Relaxed structures: ZnTe/MgTe on Zn0.5Mg0.5Te(110)

Each layer is strained to the substrate's lattice, and an alloy is one quasirandom cell.

Bulk ZnTe, strained in its (110) plane (ZnTe), relaxed in r2SCAN+rVV10:
{"group": "Imm2", "cell": {"a": 4.225, "b": 4.433, "c": 6.269}, "sites": [["Te", "2a", 0, 0, 0.4968], ["Zn", "2b", 0, 0.5, 0.2532]]}

Bulk MgTe, strained in its (110) plane (MgTe), relaxed in r2SCAN+rVV10:
{"group": "Imm2", "cell": {"a": 4.433, "b": 4.691, "c": 6.269}, "sites": [["Mg", "2b", 0, 0.5, 0.0059], ["Te", "2a", 0, 0, 0.2441]]}

A superlattice of the two layers (8 Mg, 16 Te and 8 Zn atoms), relaxed in r2SCAN:
32
Lattice="4.4329 0 0 0 6.269 0 0 0 35.6654" pbc="T T T"
Zn 0 0.009 1.046
Te 2.216 4.781 1.055
Te 0 1.632 3.143
Zn 2.216 3.153 3.154
Zn 0 0.017 5.262
Te 2.216 4.757 5.274
Te 0 1.621 7.385
Zn 2.216 3.15 7.392
Zn 0 0.016 9.508
Te 2.216 4.755 9.515
Te 0 1.623 11.627
Zn 2.216 3.151 11.638
Zn 0 0.02 13.746
Te 2.216 4.767 13.757
Te 0 1.648 15.846
Zn 2.216 3.146 15.855
Te 2.216 4.614 18.068
Mg 0 6.268 18.093
Te 0 1.487 20.439
Mg 2.216 3.13 20.425
Te 2.216 4.628 22.767
Mg 0 6.268 22.78
Te 0 1.499 25.116
Mg 2.216 3.138 25.111
Mg 0 0.004 27.456
Te 2.216 4.633 27.451
Te 0 1.493 29.8
Mg 2.216 3.133 29.788
Te 2.216 4.621 32.128
Mg 0 6.263 32.142
Te 0 1.478 34.498
Mg 2.216 3.132 34.473
